Relaxed point defects in Nb3InO9 (Cc)

Each is one defect in a periodic cell, named by the atoms that it adds and removes. Nearby atoms may have rearranged, and its site needn't be the most stable one. Unless it was free, the lattice is the bulk crystal's, which may come from another functional.

O in place of one Nb atom (In8Nb23O73, charge -1), loosely relaxed in r2SCAN+rVV10:
104
Lattice="-3.4626 0 10.7065 -1.7313 9.7919 5.3533 -10.3365 2.448 -5.4029" pbc="T T T"
O -9.794 5.166 -2.898
O -8.876 2.763 -2.021
O -5.918 2.023 -1.936
Nb -4.277 1.25 -1.339
In -7.097 3.68 -1.261
Nb -9.779 6.114 -1.341
O -8.078 5.381 -0.576
O -10.68 4.635 -0.217
O -10.698 9.512 -0.236
O -3.903 2.169 0.379
O -9.694 2.126 0.663
O -6.689 2.816 0.696
O -9.714 7.027 0.697
O -6.78 7.769 0.742
O -0.484 0.535 1.242
Nb -2.266 1.077 1.174
O -12.476 2.885 1.245
Nb -10.659 3.653 1.324
Nb -10.65 8.575 1.322
Nb -5.131 3.683 1.398
In -7.953 6.089 1.422
O -3.334 4.582 1.805
O -8.934 4.383 2.115
O -8.967 9.337 2.077
O -6.036 5.199 2.163
O -11.578 10.08 2.427
O -11.509 5.193 2.465
O -2.305 2.246 2.611
O -4.896 2.763 3.066
O -4.941 7.692 3.122
O -7.576 2.006 3.357
O -10.575 2.769 3.371
O -7.608 6.938 3.394
O -10.632 7.689 3.397
Nb -2.988 8.592 3.845
Nb -2.999 3.713 3.853
O -1.309 4.461 4.008
In -8.786 8.603 4.045
Nb -11.523 10.991 4
Nb -5.996 1.201 4.093
In -8.762 3.633 4.094
Nb -11.411 6.058 4.053
Nb -6.018 6.093 4.1
O -4.179 5.24 4.415
O -4.169 10.164 4.51
O -6.911 4.578 4.819
O -9.775 5.375 4.784
O -9.82 10.266 4.76
O -6.891 9.509 4.904
O -12.409 4.625 5.109
O -12.441 9.49 5.105
O -3.181 2.692 5.361
O -3.219 7.608 5.406
O -5.732 2.098 5.769
O -5.792 7.029 5.761
O -11.439 2.129 6.036
O -8.51 7.729 6.048
O -8.412 2.862 6.06
O -11.455 7.007 6.051
Nb -3.877 1.211 6.613
Nb -3.869 6.082 6.56
Nb -12.384 3.653 6.687
O -2.184 5.322 6.72
Nb -6.941 8.523 6.737
Nb -12.359 8.579 6.69
In -9.655 11 6.745
Nb -6.76 3.663 6.83
In -9.685 6.103 6.834
O -5.074 4.613 6.919
O -5.041 9.429 7.184
O -10.681 4.384 7.442
O -10.683 9.31 7.437
O -7.761 5.205 7.55
O -7.771 10.07 7.525
O -13.292 10.07 7.784
O -3.932 2.076 8.119
O -4.079 7.055 8.121
O -6.704 2.692 8.403
O -6.625 7.682 8.436
O -12.321 7.671 8.716
O -9.326 6.974 8.751
Nb -4.736 8.579 9.257
O -3.046 9.356 9.324
Nb -13.232 11 9.347
Nb -7.68 6.063 9.424
In -10.525 8.563 9.442
O -3.257 4.402 9.462
O -4.311 3.647 9.689
O -5.945 10.081 9.737
O -5.988 5.386 9.976
O -11.545 10.268 10.109
O -8.649 4.574 10.203
O -8.664 9.518 10.241
O -4.322 3.088 10.83
O -4.908 7.675 10.842
O -7.572 7.066 11.134
Nb -5.608 6.07 11.849
O -3.915 5.357 12.064
Nb -8.606 8.508 12.118
In -11.358 11.025 12.083
O -6.832 9.471 12.545
O -9.536 10.074 12.923
O -5.843 7.101 13.43
O -4.766 9.336 14.723

O in place of one Nb atom (In8Nb23O73, charge -3), loosely relaxed in r2SCAN+rVV10:
104
Lattice="-3.4626 0 10.7065 -1.7313 9.7919 5.3533 -10.3365 2.448 -5.4029" pbc="T T T"
O -9.866 5.184 -2.892
O -8.821 2.785 -1.968
O -5.869 2.053 -1.925
Nb -4.171 1.359 -1.328
In -7.021 3.73 -1.282
Nb -9.764 6.126 -1.341
O -8.068 5.393 -0.573
O -10.664 4.631 -0.223
O -10.639 9.535 -0.217
O -4.063 2.058 0.502
O -9.684 2.13 0.705
O -6.741 2.881 0.731
O -9.692 7.039 0.695
O -6.731 7.766 0.693
Nb -2.101 1.258 1.181
Nb -10.649 3.67 1.328
O -12.491 7.805 1.294
Nb -10.644 8.575 1.338
O -0.438 0.422 1.358
Nb -5.122 3.691 1.367
In -7.917 6.111 1.42
O -3.29 4.565 1.821
O -8.951 4.424 2.089
O -5.968 5.26 2.101
O -8.945 9.329 2.104
O -11.562 5.187 2.411
O -11.52 10.095 2.461
O -2.343 2.172 2.784
O -4.911 2.811 3.106
O -4.844 7.694 3.07
O -7.544 7.018 3.34
O -7.626 2.014 3.422
O -10.572 2.804 3.374
O -10.577 7.691 3.364
Nb -3 3.707 3.888
Nb -3.009 8.591 3.908
O -1.302 4.459 4.026
Nb -11.53 6.13 3.971
Nb -11.479 11.027 4.021
O -13.358 11.808 3.986
Nb -5.983 1.287 4.128
In -8.773 3.718 4.093
Nb -6.019 6.072 4.09
In -8.762 8.59 4.081
O -4.163 5.224 4.491
O -6.924 4.602 4.566
O -4.174 10.063 4.559
O -9.836 5.422 4.725
O -9.799 10.266 4.791
O -6.848 9.456 4.874
O -12.392 4.614 5.125
O -12.424 9.542 5.136
O -3.177 2.724 5.434
O -3.123 7.575 5.396
O -5.687 2.004 5.778
O -5.725 6.972 5.798
O -11.463 7.045 6.022
O -11.408 2.156 6.057
O -8.439 7.728 6.063
O -8.696 3.129 6.19
O -2.173 0.442 6.641
Nb -3.9 1.192 6.562
Nb -3.917 6.015 6.59
Nb -12.385 3.688 6.688
In -9.696 6.128 6.707
O -14.23 7.807 6.664
Nb -12.368 8.59 6.686
Nb -6.825 8.638 6.664
In -9.631 11.006 6.778
O -7.592 3.75 6.876
O -5.033 9.455 7.193
O -4.91 4.59 7.326
O -10.655 9.301 7.442
O -10.771 4.497 7.475
O -8.022 5.019 7.524
O -7.757 10.076 7.538
O -13.238 10.086 7.83
O -3.978 2.124 8.139
O -3.999 7.126 8.072
O -6.618 7.598 8.399
O -6.484 2.641 8.743
O -9.305 6.906 8.722
O -12.278 7.675 8.724
Nb -4.784 3.704 9.136
Nb -4.714 8.626 9.193
O -15.089 11.789 9.311
O -3.053 4.401 9.428
Nb -7.671 6.137 9.364
In -10.49 8.61 9.43
Nb -13.223 11.04 9.384
O -5.893 10.096 9.795
O -5.913 5.21 9.858
O -8.58 4.561 10.221
O -8.603 9.466 10.204
O -11.487 10.332 10.152
O -4.944 7.586 10.731
O -4.9 2.73 10.838
O -7.531 6.976 11.082
Nb -5.59 6.082 11.89
Nb -8.603 8.57 12.104
In -11.376 11.019 12.159
O -6.778 9.454 12.496
O -9.501 10.095 12.891
O -5.765 7.093 13.411

O in place of one Nb atom (In8Nb23O73, charge -5), loosely relaxed in r2SCAN+rVV10:
104
Lattice="-3.4626 0 10.7065 -1.7313 9.7919 5.3533 -10.3365 2.448 -5.4029" pbc="T T T"
O -9.844 5.148 -2.868
O -8.84 2.769 -1.975
O -6.07 1.918 -1.86
Nb -4.184 1.52 -1.765
In -7.014 3.725 -1.303
Nb -9.774 6.113 -1.326
O -8.072 5.365 -0.567
O -10.651 4.611 -0.183
O -10.689 9.491 -0.196
O -4.063 2.131 0.386
O -9.688 2.116 0.704
O -6.762 2.926 0.732
O -9.708 6.978 0.705
O -6.761 7.738 0.705
Nb -2.128 1.344 1.059
Nb -5.045 3.63 1.231
O -0.479 0.456 1.296
Nb -10.721 8.486 1.337
Nb -10.634 3.653 1.372
In -7.911 6.05 1.436
O -3.29 4.61 1.815
O -5.956 5.254 2.12
O -8.986 9.176 2.119
O -8.952 4.385 2.177
O -11.54 5.174 2.448
O -11.504 10.052 2.468
O -2.373 2.186 2.716
O -4.909 2.83 3.057
O -4.841 7.714 3.094
O -7.63 2.004 3.398
O -10.574 2.756 3.425
O -7.569 6.968 3.379
O -10.579 7.643 3.382
Nb -3.023 3.691 3.857
Nb -3.089 8.667 3.899
O -1.304 4.43 4.004
Nb -6.036 5.972 4.038
Nb -11.49 6.08 4.03
Nb -11.507 11.011 4.021
O -13.347 11.81 3.961
Nb -5.974 1.291 4.1
O -13.284 6.903 4.061
In -8.768 8.566 4.111
In -8.765 3.618 4.229
O -4.158 5.225 4.486
O -4.206 10.193 4.47
O -6.93 4.548 4.68
O -9.796 5.354 4.8
O -6.838 9.543 4.818
O -9.834 10.234 4.8
O -12.392 4.586 5.142
O -12.433 9.517 5.129
O -3.144 2.723 5.407
O -3.153 7.662 5.407
O -5.616 2.041 5.723
O -5.728 6.994 5.745
O -11.527 2.082 6.056
O -11.403 7.027 6.067
O -8.419 7.769 6.084
O -8.719 2.661 6.192
Nb -6.753 8.744 6.531
Nb -3.906 1.237 6.598
Nb -3.965 6.095 6.556
O -2.17 0.471 6.665
Nb -12.402 3.65 6.704
O -2.211 5.344 6.65
Nb -12.373 8.558 6.676
In -9.603 6.12 6.762
In -9.617 11.007 6.761
O -5.014 9.489 7.145
O -7.682 2.773 7.23
O -4.876 4.65 7.343
O -10.711 4.453 7.441
O -10.695 9.331 7.444
O -7.729 5.331 7.498
O -7.735 10.117 7.507
O -13.284 10.072 7.794
O -3.94 2.218 8.131
O -3.987 7.161 8.061
O -6.56 7.721 8.421
O -12.307 7.654 8.721
O -9.334 6.967 8.785
O -6.355 2.862 8.9
Nb -7.589 6.125 9.102
Nb -4.733 3.845 9.172
Nb -4.746 8.655 9.2
In -10.493 8.597 9.421
Nb -13.291 10.996 9.36
O -5.877 10.137 9.771
O -5.838 5.347 9.896
O -11.604 10.218 10.108
O -8.548 4.602 10.169
O -8.61 9.499 10.216
O -4.904 7.673 10.767
O -4.794 2.825 10.883
O -7.467 7.033 11.147
Nb -5.622 6.151 11.91
Nb -8.541 8.407 12.02
O -3.91 5.392 12.058
In -11.538 10.827 12.144
O -6.807 9.527 12.513
O -9.558 9.971 12.878
O -5.773 7.141 13.444
O -4.791 9.352 14.672

O in place of one Nb atom (In8Nb23O73, charge -2, atomic moments summing to 0.9 μB), loosely relaxed in r2SCAN+rVV10:
104
Lattice="-3.4626 0 10.7065 -1.7313 9.7919 5.3533 -10.3365 2.448 -5.4029" pbc="T T T"
O -10.77 2.875 -4.048
O -9.84 5.184 -2.9
O -5.881 2.051 -1.963
O -8.823 2.78 -1.973
Nb -4.186 1.383 -1.305
In -7.035 3.727 -1.273
Nb -9.761 6.133 -1.345
O -8.067 5.403 -0.582
O -10.678 4.625 -0.249
O -10.633 9.545 -0.203
O -4.064 2.066 0.506
O -9.685 2.132 0.701
O -6.724 2.889 0.722
O -9.711 7.03 0.678
O -6.715 7.772 0.691
Nb -2.099 1.247 1.182
Nb -10.665 3.671 1.303
Nb -10.673 8.554 1.333
Nb -5.116 3.706 1.379
In -7.922 6.139 1.406
O -3.289 4.578 1.815
O -8.958 4.441 2.042
O -5.975 5.264 2.1
O -8.96 9.267 2.117
O -11.566 5.17 2.416
O -11.521 10.083 2.462
O -2.341 2.18 2.77
O -4.914 2.815 3.093
O -4.858 7.705 3.084
O -7.558 6.995 3.346
O -7.626 2.031 3.425
O -10.554 2.799 3.368
O -10.594 7.668 3.364
Nb -2.995 3.712 3.887
Nb -3.003 8.596 3.921
In -8.767 3.752 4.018
O -1.303 4.465 4.018
Nb -11.545 6.114 3.975
Nb -11.479 11.018 4.02
O -13.359 11.808 3.988
Nb -5.992 1.275 4.13
Nb -6.027 6.07 4.096
In -8.785 8.564 4.101
O -4.174 5.219 4.488
O -4.193 10.076 4.543
O -6.94 4.596 4.599
O -9.838 5.398 4.742
O -9.798 10.266 4.791
O -6.867 9.458 4.879
O -12.404 4.61 5.134
O -12.425 9.544 5.14
O -3.185 2.72 5.427
O -3.135 7.584 5.407
O -5.705 2.008 5.775
O -5.733 6.966 5.794
O -11.471 7.047 6.011
O -11.377 2.167 6.059
O -8.434 7.7 6.071
O -8.592 3.139 6.205
O -2.184 0.442 6.648
Nb -3.901 1.196 6.562
Nb -3.932 6.017 6.596
Nb -12.381 3.687 6.697
O -2.177 5.34 6.689
In -9.726 6.145 6.718
O -14.201 7.789 6.687
Nb -12.349 8.602 6.694
Nb -6.832 8.649 6.663
In -9.629 11.02 6.778
O -7.548 3.744 6.863
O -5.038 9.452 7.192
O -4.942 4.594 7.32
O -7.904 4.976 7.373
O -10.638 9.299 7.448
O -10.723 4.469 7.467
O -7.766 10.072 7.534
O -13.236 10.085 7.836
O -4.006 2.131 8.136
O -4.001 7.128 8.079
O -6.623 7.584 8.401
O -6.54 2.683 8.711
O -9.271 6.852 8.702
O -12.26 7.672 8.724
Nb -4.788 3.708 9.133
Nb -4.71 8.623 9.202
O -15.083 11.792 9.324
O -3.062 4.407 9.414
In -10.476 8.602 9.432
Nb -13.217 11.046 9.387
Nb -7.645 6.202 9.481
O -5.901 10.096 9.798
O -5.913 5.222 9.877
O -8.563 4.567 10.169
O -8.599 9.454 10.203
O -11.478 10.332 10.163
O -4.939 7.58 10.743
O -4.92 2.716 10.81
O -7.511 7.009 11.148
Nb -5.544 6.081 11.923
Nb -8.619 8.614 12.147
In -11.429 10.953 12.181
O -6.788 9.462 12.503
O -9.524 10.129 12.889
O -5.756 7.095 13.437

O in place of one Nb atom (In8Nb23O73, charge -4, atomic moments summing to 0.9 μB), loosely relaxed in r2SCAN+rVV10:
104
Lattice="-3.4626 0 10.7065 -1.7313 9.7919 5.3533 -10.3365 2.448 -5.4029" pbc="T T T"
O -9.809 5.177 -2.891
O -8.822 2.779 -1.969
O -5.911 2.043 -1.94
Nb -4.156 1.366 -1.521
In -7.019 3.732 -1.28
Nb -9.769 6.134 -1.343
O -8.066 5.394 -0.583
O -10.67 4.617 -0.238
O -10.676 9.504 -0.207
O -4.055 2.092 0.468
O -9.685 2.125 0.699
O -6.744 2.895 0.727
O -9.71 7.003 0.691
O -6.751 7.788 0.727
Nb -2.123 1.285 1.152
O -0.451 0.456 1.343
Nb -10.667 3.659 1.312
Nb -5.066 3.65 1.283
Nb -10.707 8.519 1.328
In -7.899 6.108 1.41
O -3.289 4.586 1.827
O -8.957 4.427 2.067
O -5.97 5.241 2.136
O -8.974 9.217 2.125
O -11.542 5.169 2.44
O -11.508 10.076 2.458
O -2.344 2.183 2.764
O -4.895 2.827 3.092
O -4.857 7.726 3.105
O -7.612 2.027 3.394
O -10.577 2.773 3.37
O -7.577 6.977 3.373
O -10.609 7.667 3.377
Nb -3.015 3.705 3.889
Nb -3.04 8.609 3.924
In -8.774 3.726 4.045
O -1.305 4.45 4.009
Nb -11.519 6.098 4.01
O -13.355 6.869 4.048
Nb -11.494 11.018 4.015
O -13.347 11.803 3.974
Nb -5.973 1.29 4.094
Nb -6.037 6.01 4.063
In -8.791 8.552 4.112
O -4.174 5.222 4.503
O -4.18 10.118 4.543
O -6.955 4.582 4.661
O -9.811 5.405 4.764
O -9.796 10.264 4.782
O -6.853 9.515 4.875
O -12.386 4.585 5.135
O -12.405 9.522 5.131
O -3.147 2.73 5.436
O -3.138 7.611 5.426
O -5.617 2.021 5.742
O -5.731 6.984 5.781
O -8.804 2.801 5.998
O -11.48 2.09 6.068
O -11.427 7.027 6.059
O -8.434 7.752 6.083
O -2.179 0.458 6.645
Nb -3.914 1.219 6.6
Nb -3.962 6.048 6.593
Nb -6.784 8.682 6.612
O -7.651 2.952 6.696
Nb -12.378 3.655 6.701
O -2.2 5.339 6.678
Nb -12.368 8.569 6.686
In -9.63 6.117 6.755
In -9.619 11.004 6.762
O -5.018 9.471 7.172
O -4.916 4.611 7.344
O -10.684 4.436 7.443
O -10.676 9.326 7.442
O -7.784 5.276 7.546
O -7.743 10.09 7.535
O -13.269 10.076 7.81
O -4 7.136 8.083
O -3.987 2.176 8.154
O -6.575 7.69 8.436
O -12.299 7.68 8.724
O -6.492 2.759 8.784
O -9.34 6.971 8.788
Nb -7.626 6.097 9.14
Nb -4.774 3.776 9.18
Nb -4.734 8.636 9.223
In -10.483 8.613 9.43
Nb -13.253 11.02 9.367
O -5.88 10.117 9.788
O -5.882 5.276 9.904
O -11.564 10.254 10.129
O -8.566 4.607 10.219
O -8.614 9.52 10.235
O -4.873 2.763 10.842
O -4.903 7.63 10.77
O -7.47 7.034 11.164
Nb -5.614 6.115 11.911
Nb -8.511 8.419 12.034
O -3.903 5.378 12.06
In -11.465 10.863 12.167
O -6.786 9.501 12.528
O -9.491 10.074 12.903
O -5.775 7.106 13.451
O -4.772 9.34 14.704

O in place of one In atom (In7Nb24O73, charge +1), loosely relaxed in r2SCAN+rVV10:
104
Lattice="-3.4626 0 10.7065 -1.7313 9.7919 5.3533 -10.3365 2.448 -5.4029" pbc="T T T"
O -9.757 5.124 -2.896
O -8.925 2.743 -2.135
O -5.885 1.965 -1.984
O -7.404 4.223 -1.573
Nb -10.027 6.265 -1.442
Nb -4.352 1.268 -1.313
O -7.893 5.243 -0.899
O -10.487 4.689 -0.257
O -10.664 9.529 -0.193
O -4.034 2.104 0.445
O -9.595 6.989 0.517
O -9.706 2.128 0.66
O -6.705 7.673 0.691
O -6.739 2.797 0.841
O -0.574 0.326 1.197
Nb -2.273 1.234 1.18
O -12.473 2.92 1.248
Nb -5.239 3.707 1.249
Nb -10.605 3.686 1.302
O -12.472 7.753 1.286
Nb -10.608 8.533 1.325
In -7.929 6.136 1.481
O -3.321 4.575 1.834
O -8.912 4.432 2.089
O -8.914 9.249 2.064
O -6.057 5.208 2.198
O -11.511 5.135 2.475
O -11.481 10.02 2.462
O -2.277 2.173 2.744
O -4.875 2.782 3.095
O -4.889 7.66 3.096
O -10.534 2.756 3.291
O -10.507 7.578 3.338
O -7.599 2.021 3.431
O -7.602 6.952 3.437
Nb -3.187 3.667 3.849
O -1.432 4.523 3.895
Nb -3.017 8.636 3.913
Nb -11.495 6.073 4.043
O -13.344 6.891 3.966
Nb -11.479 10.999 4.025
O -13.363 11.786 3.969
Nb -5.989 1.248 4.083
In -8.784 3.679 4.092
Nb -6.006 6.138 4.102
In -8.785 8.613 4.085
O -4.207 5.213 4.523
O -4.207 10.097 4.466
O -9.812 10.269 4.782
O -6.892 4.591 4.869
O -9.841 5.285 4.905
O -6.886 9.488 4.883
O -12.425 9.489 5.098
O -12.451 4.645 5.2
O -3.176 2.695 5.401
O -3.175 7.565 5.41
O -5.741 2.118 5.787
O -5.751 7.005 5.793
O -11.406 2.23 6.027
O -8.451 2.85 6.09
O -11.401 7.015 6.054
O -8.442 7.783 6.057
Nb -3.864 1.158 6.569
Nb -3.833 6.072 6.577
Nb -12.649 3.541 6.652
O -14.22 7.753 6.679
Nb -12.373 8.562 6.66
Nb -6.873 3.673 6.772
In -9.604 6.202 6.781
Nb -6.851 8.585 6.762
In -9.673 10.985 6.775
O -5.047 4.573 7.179
O -5.062 9.474 7.182
O -7.782 5.205 7.533
O -10.684 9.297 7.454
O -7.763 10.076 7.573
O -10.729 4.496 7.812
O -13.274 10.047 7.807
O -4.036 2.191 8.082
O -4.015 7.088 8.094
O -6.599 7.663 8.449
O -6.628 2.782 8.462
O -12.28 7.624 8.716
O -9.306 6.945 8.765
Nb -4.712 3.719 9.233
Nb -4.716 8.589 9.275
Nb -13.226 11.026 9.332
O -15.095 11.805 9.316
In -10.519 8.605 9.448
Nb -7.688 6.136 9.453
O -5.882 5.226 9.828
O -5.913 10.104 9.865
O -11.556 10.286 10.136
O -8.524 4.61 10.241
O -8.617 9.487 10.234
O -4.913 2.706 10.764
O -4.887 7.571 10.784
O -7.451 7.02 11.136
Nb -5.605 6.046 11.971
Nb -8.594 8.563 12.11
In -11.433 11.018 12.122
O -6.778 9.457 12.527
O -9.498 10.06 12.879
O -5.775 7.108 13.45

O in place of one In atom (In7Nb24O73, charge -1), loosely relaxed in r2SCAN+rVV10:
104
Lattice="-3.4626 0 10.7065 -1.7313 9.7919 5.3533 -10.3365 2.448 -5.4029" pbc="T T T"
O -9.914 5.182 -2.925
O -9.043 2.74 -2.097
O -5.878 1.985 -1.971
O -7.261 4.396 -1.539
Nb -9.922 6.201 -1.424
Nb -4.356 1.269 -1.301
O -8.006 5.457 -0.811
O -10.613 4.668 -0.227
O -10.651 9.536 -0.177
O -4.028 2.083 0.445
O -9.61 6.993 0.594
O -9.722 2.107 0.669
O -6.701 7.716 0.704
O -6.727 2.804 0.821
O -0.517 0.371 1.214
Nb -2.209 1.192 1.177
Nb -10.61 3.668 1.305
Nb -5.208 3.663 1.263
In -7.871 6.039 1.331
Nb -10.608 8.518 1.336
O -3.292 4.573 1.853
O -8.918 4.411 2.081
O -8.919 9.259 2.088
O -6.021 5.194 2.182
O -11.537 5.101 2.501
O -11.511 9.955 2.473
O -2.312 2.164 2.731
O -4.882 2.772 3.097
O -4.892 7.67 3.085
O -10.538 2.751 3.331
O -10.528 7.558 3.346
O -7.6 2.019 3.41
O -7.604 6.907 3.362
Nb -3.1 3.688 3.843
Nb -3.009 8.637 3.895
O -1.395 4.496 3.978
O -13.347 6.876 3.967
Nb -11.477 10.989 3.998
Nb -5.973 1.27 4.061
In -8.779 3.679 4.081
Nb -11.496 6.043 4.059
Nb -6.015 6.133 4.061
In -8.803 8.549 4.082
O -4.208 5.209 4.498
O -4.204 10.098 4.474
O -9.813 10.232 4.772
O -6.891 4.589 4.867
O -9.814 5.296 4.888
O -6.901 9.465 4.866
O -12.468 9.506 5.124
O -12.398 4.668 5.275
O -3.198 2.689 5.395
O -3.176 7.574 5.401
O -5.762 2.113 5.781
O -5.757 7.001 5.76
O -11.378 2.231 6.048
O -11.386 7.054 6.044
O -8.456 2.853 6.086
O -8.447 7.722 6.065
Nb -3.842 6.061 6.542
Nb -3.856 1.168 6.553
O -2.156 0.448 6.661
O -2.157 5.293 6.659
O -14.23 7.778 6.666
Nb -12.366 8.579 6.672
Nb -6.868 8.567 6.738
In -9.668 10.993 6.745
Nb -12.532 3.569 6.773
Nb -6.875 3.669 6.767
In -9.655 6.123 6.823
O -5.051 4.563 7.166
O -5.061 9.458 7.16
O -7.772 5.193 7.547
O -10.677 9.32 7.46
O -7.768 10.062 7.553
O -10.832 4.567 7.773
O -13.279 10.076 7.815
O -4.041 2.188 8.079
O -4.028 7.07 8.069
O -6.593 7.654 8.428
O -6.631 2.776 8.459
O -12.324 7.688 8.705
O -9.283 6.972 8.774
Nb -4.716 3.72 9.229
Nb -4.726 8.581 9.241
O -3.049 9.324 9.346
Nb -7.691 6.14 9.445
In -10.53 8.593 9.443
Nb -13.222 11.019 9.359
O -5.851 5.244 9.826
O -5.917 10.099 9.847
O -11.539 10.281 10.148
O -8.612 9.501 10.223
O -8.42 4.611 10.294
O -4.929 2.705 10.754
O -4.901 7.585 10.771
O -7.451 7.039 11.13
Nb -5.601 6.057 11.952
Nb -8.59 8.581 12.09
In -11.418 10.999 12.138
O -6.768 9.465 12.526
O -9.484 10.083 12.879
O -5.772 7.111 13.448
O -4.761 9.356 14.724

O in place of one In atom (In7Nb24O73, charge -3), loosely relaxed in r2SCAN+rVV10:
104
Lattice="-3.4626 0 10.7065 -1.7313 9.7919 5.3533 -10.3365 2.448 -5.4029" pbc="T T T"
O -9.869 5.212 -2.966
O -9.025 2.765 -2.069
O -6.284 1.783 -1.871
O -11.625 6.892 -1.359
Nb -4.301 1.28 -1.311
Nb -9.637 6.037 -1.334
O -8.05 5.405 -0.617
O -10.693 4.604 -0.244
O -10.686 9.506 -0.189
O -4.043 2.127 0.432
O -9.738 2.099 0.684
O -9.714 6.98 0.707
O -6.729 7.775 0.736
O -6.731 2.8 0.824
O -0.473 0.438 1.245
Nb -2.101 1.196 1.177
Nb -5.207 3.65 1.261
Nb -10.631 3.67 1.312
Nb -10.671 8.501 1.347
In -7.887 6.06 1.368
O -3.288 4.59 1.877
O -8.931 4.387 2.086
O -8.96 9.232 2.099
O -6.03 5.179 2.231
O -11.532 5.137 2.448
O -11.56 9.997 2.472
O -2.309 2.182 2.748
O -4.912 2.778 3.102
O -4.929 7.721 3.083
O -7.621 2.025 3.403
O -10.59 2.756 3.359
O -7.6 6.902 3.386
O -10.609 7.6 3.361
Nb -2.945 3.73 3.828
Nb -3.06 8.629 3.889
O -13.35 6.944 3.954
Nb -11.493 11.015 3.991
Nb -5.955 1.35 4.051
In -8.815 3.681 4.078
Nb -11.534 6.009 4.057
Nb -6.011 6.08 4.077
In -8.848 8.505 4.092
O -4.197 5.226 4.488
O -4.241 10.148 4.5
O -9.77 5.388 4.79
O -9.847 10.207 4.775
O -6.914 4.584 4.935
O -6.928 9.492 4.88
O -12.414 4.622 5.16
O -12.483 9.525 5.156
O -3.216 2.709 5.391
O -3.215 7.606 5.408
O -5.793 2.142 5.8
O -5.773 7.012 5.761
O -11.472 2.131 6.015
O -8.5 2.814 6.043
O -11.416 7.05 6.038
O -8.449 7.728 6.084
Nb -3.843 1.242 6.56
Nb -3.912 6.059 6.55
O -2.179 0.435 6.662
O -2.226 5.307 6.661
Nb -12.381 8.574 6.692
Nb -6.859 8.624 6.716
In -9.683 10.993 6.737
Nb -6.961 3.613 6.831
In -9.659 6.125 6.792
Nb -12.24 3.725 6.853
O -5.095 4.578 7.179
O -5.06 9.477 7.159
O -10.642 4.438 7.41
O -10.683 9.322 7.452
O -7.754 5.196 7.59
O -7.787 10.079 7.566
O -13.303 10.065 7.83
O -3.946 2.244 8.091
O -4.07 7.083 8.076
O -6.622 7.689 8.43
O -6.424 2.742 8.47
O -8.74 2.842 8.714
O -12.305 7.682 8.716
O -9.314 6.993 8.758
Nb -4.711 3.765 9.245
Nb -4.756 8.611 9.233
O -3.074 9.335 9.346
Nb -7.728 6.193 9.442
In -10.532 8.617 9.44
Nb -13.293 11.025 9.38
O -5.95 10.116 9.844
O -5.897 5.266 9.855
O -11.566 10.279 10.111
O -8.639 9.543 10.244
O -8.517 4.757 10.378
O -4.91 2.754 10.774
O -4.924 7.611 10.77
O -7.469 7.115 11.14
Nb -5.618 6.082 11.937
O -3.928 5.35 12.055
Nb -8.591 8.631 12.069
In -11.486 10.946 12.085
O -6.811 9.541 12.547
O -9.529 10.175 12.903
O -5.808 7.127 13.45
O -4.82 9.358 14.688

O in place of one In atom (In7Nb24O73, charge -4, atomic moments summing to 0.9 μB), loosely relaxed in r2SCAN+rVV10:
104
Lattice="-3.4626 0 10.7065 -1.7313 9.7919 5.3533 -10.3365 2.448 -5.4029" pbc="T T T"
O -9.867 5.215 -2.969
O -9.033 2.769 -2.066
O -6.286 1.8 -1.901
O -11.63 6.888 -1.355
Nb -4.296 1.297 -1.341
Nb -9.646 6.038 -1.337
O -8.059 5.404 -0.623
O -10.693 4.599 -0.244
O -10.685 9.504 -0.193
O -4.013 2.127 0.443
O -9.732 2.094 0.689
O -9.715 6.979 0.712
O -6.729 7.758 0.731
O -6.73 2.792 0.799
O -0.473 0.447 1.243
Nb -2.113 1.199 1.184
Nb -5.193 3.642 1.217
Nb -10.642 3.658 1.31
Nb -10.674 8.502 1.344
In -7.88 6.05 1.363
O -3.29 4.59 1.89
O -8.937 4.389 2.076
O -8.966 9.238 2.097
O -6.048 5.145 2.266
O -11.526 5.14 2.448
O -11.561 10.001 2.472
O -2.303 2.18 2.759
O -4.899 2.769 3.104
O -4.93 7.714 3.104
O -7.622 2.036 3.396
O -10.587 2.759 3.362
O -7.614 6.906 3.382
O -10.614 7.606 3.367
Nb -2.958 3.732 3.833
Nb -3.072 8.634 3.898
Nb -5.943 1.35 4.009
Nb -5.99 6.107 4.031
O -13.359 6.933 3.953
Nb -11.496 11.017 3.993
In -8.796 3.696 4.066
Nb -11.543 6.016 4.053
In -8.842 8.511 4.089
O -4.193 5.229 4.504
O -4.24 10.146 4.514
O -9.776 5.385 4.784
O -9.85 10.204 4.772
O -6.937 9.524 4.898
O -6.908 4.611 4.962
O -12.411 4.62 5.158
O -12.481 9.519 5.154
O -3.214 2.713 5.398
O -3.209 7.609 5.417
O -5.781 2.12 5.801
O -5.76 7.019 5.781
O -11.472 2.123 6.016
O -8.512 2.813 6.026
O -11.416 7.046 6.043
O -8.451 7.722 6.08
Nb -3.864 1.249 6.565
Nb -3.923 6.061 6.557
O -2.187 0.442 6.66
O -2.226 5.316 6.664
Nb -12.387 8.568 6.691
Nb -6.834 8.596 6.685
In -9.663 10.985 6.733
Nb -6.952 3.612 6.784
Nb -12.245 3.714 6.844
In -9.649 6.109 6.784
O -5.086 4.577 7.19
O -5.053 9.476 7.174
O -10.653 4.435 7.407
O -10.692 9.329 7.45
O -7.764 5.17 7.619
O -7.788 10.06 7.586
O -13.304 10.072 7.826
O -3.94 2.24 8.097
O -4.066 7.081 8.088
O -6.615 7.693 8.442
O -6.416 2.738 8.467
O -8.742 2.864 8.71
O -9.33 6.999 8.739
O -12.315 7.686 8.718
Nb -4.762 8.611 9.241
Nb -4.736 3.767 9.25
Nb -7.724 6.211 9.402
In -10.533 8.614 9.435
O -3.072 9.334 9.352
Nb -13.297 11.031 9.375
O -5.899 5.267 9.874
O -5.946 10.108 9.859
O -11.572 10.27 10.105
O -8.652 9.549 10.256
O -8.525 4.793 10.404
O -4.902 2.755 10.78
O -4.912 7.612 10.778
O -7.45 7.118 11.165
Nb -5.633 6.088 11.943
Nb -8.568 8.613 12.032
O -3.933 5.359 12.056
In -11.467 10.938 12.074
O -6.81 9.535 12.568
O -9.528 10.157 12.916
O -5.808 7.123 13.463
O -4.821 9.355 14.69
